Relaxed crystal structures

Th2Mn3Al (R-3m), relaxed in r2SCAN:
{"group": "R-3m", "cell": {"a": 5.597, "c": 13.76}, "sites": [["Th", "6c", 0, 0, 0.3788], ["Mn", "9d", 0.5, 0, 0.5], ["Al", "3a", 0, 0, 0]]}

Mn4RhAl (Amm2), relaxed in r2SCAN:
{"group": "Amm2", "cell": {"a": 3.869, "b": 3.696, "c": 11.82}, "sites": [["Mn", "2a", 0, 0, 0.503], ["Mn", "2b", 0.5, 0, -0.0024], ["Mn", "2b", 0.5, 0, 0.6639], ["Mn", "2b", 0.5, 0, 0.3294], ["Rh", "2a", 0, 0, 0.1672], ["Al", "2a", 0, 0, 0.8284]]}

Mn2IrAl (P4/mmm), relaxed in r2SCAN:
{"group": "P4/mmm", "cell": {"a": 3.867, "c": 7.385}, "sites": [["Mn", "2f", 0, 0.5, 0], ["Mn", "2h", 0.5, 0.5, 0.2476], ["Ir", "2g", 0, 0, 0.2534], ["Al", "2e", 0, 0.5, 0.5]]}

Mn4AlGe (Amm2), relaxed in r2SCAN:
{"group": "Amm2", "cell": {"a": 3.795, "b": 3.855, "c": 11.521}, "sites": [["Mn", "2a", 0, 0, 0.501], ["Mn", "2b", 0.5, 0, -0.0025], ["Mn", "2b", 0.5, 0, 0.6667], ["Mn", "2b", 0.5, 0, 0.332], ["Ge", "2a", 0, 0, 0.1668], ["Al", "2a", 0, 0, 0.8433]]}
